Relaxed point defects in CaSnTi2O6 (Pmn21)

Each is one defect in a periodic cell, named by the atoms that it adds and removes. Nearby atoms may have rearranged, and its site needn't be the most stable one. Unless it was free, the lattice is the bulk crystal's, which may come from another functional.

O in place of one Ca atom (Ca7O49Sn8Ti16, charge +2), loosely relaxed in r2SCAN:
80
Lattice="-7.6552 5.57 -5.6071 -7.6552 5.57 5.6071 7.6552 5.57 -5.6071" pbc="T T T"
Ti -1.821 9.708 -8.48
Ti 1.833 9.696 -8.471
O 0.009 9.951 -8.047
O -5.295 11.384 -7.322
O -2.287 11.24 -7.117
O -1.951 8.623 -6.636
O 1.963 8.625 -6.636
O -5.717 14.244 -6.641
Ti -1.988 6.893 -5.914
Ti 1.999 6.896 -5.906
Ti -5.727 7.08 -5.899
Ti -5.646 12.457 -5.942
O 0.005 6.966 -5.768
Sn -3.569 9.908 -5.845
Ca 0.004 9.691 -5.691
O -3.826 12.687 -5.475
O -3.845 7.098 -5.388
O 3.853 7.111 -5.379
O -1.951 10.79 -4.375
O -5.919 11.088 -4.441
O -5.748 5.27 -4.345
O 5.793 5.33 -4.302
O -1.745 5.536 -4.305
O 1.75 5.542 -4.294
O -9.221 8.306 -4.155
O -6.066 8.299 -4.155
O -1.493 8.066 -3.758
O 1.494 8.066 -3.754
O -9.118 13.64 -3.791
O -6.181 13.623 -3.772
Sn 0.001 6.622 -3.71
Sn -7.658 12.18 -3.682
Sn -7.675 6.898 -3.302
O 0.013 3.91 -3.189
Ca -3.82 12.503 -3.176
Ti 2.047 4.096 -3.054
Ca -3.92 6.992 -3.082
Ca 3.921 6.986 -3.072
Ti -2.014 4.113 -3.034
O -3.842 3.818 -2.943
O 3.864 3.818 -2.937
Ti -9.578 9.707 -2.891
Ti -5.746 9.707 -2.914
Ti -1.819 9.697 -2.88
Ti 1.843 9.701 -2.882
O -3.851 9.473 -2.832
O -7.65 10.33 -2.738
O 0.004 10.003 -2.48
O -0.05 5.036 -2.262
O -2.391 5.827 -1.71
O -9.905 11.427 -1.741
O -5.386 11.416 -1.721
O -13.007 11.311 -1.557
O -5.366 5.677 -1.523
O -9.438 8.441 -1.453
O -2.294 11.309 -1.545
O -1.732 2.963 -1.355
O 1.744 2.973 -1.362
O -5.877 8.452 -1.445
O -1.931 8.672 -1.043
Sn -3.631 9.851 -0.366
Ti -1.925 1.5 -0.275
Ti -2.013 6.893 -0.336
Ti -5.781 7.092 -0.253
Sn -11.737 9.881 -0.264
Sn -4.071 4.34 -0.235
O 0.001 6.877 -0.221
Ti -9.532 7.101 -0.241
Ca -0.004 9.7 -0.089
O 0.012 1.144 -0.011
Ca -0.002 4.048 -0.042
O -7.655 6.646 0.035
O -3.832 7.132 0.132
O -5.701 5.219 1.223
O -1.735 5.525 1.166
O -9.486 8.056 1.504
O -5.817 8.059 1.503
Sn -7.658 6.995 2.33
Ca -3.823 6.932 2.426
O -3.8 3.901 2.719
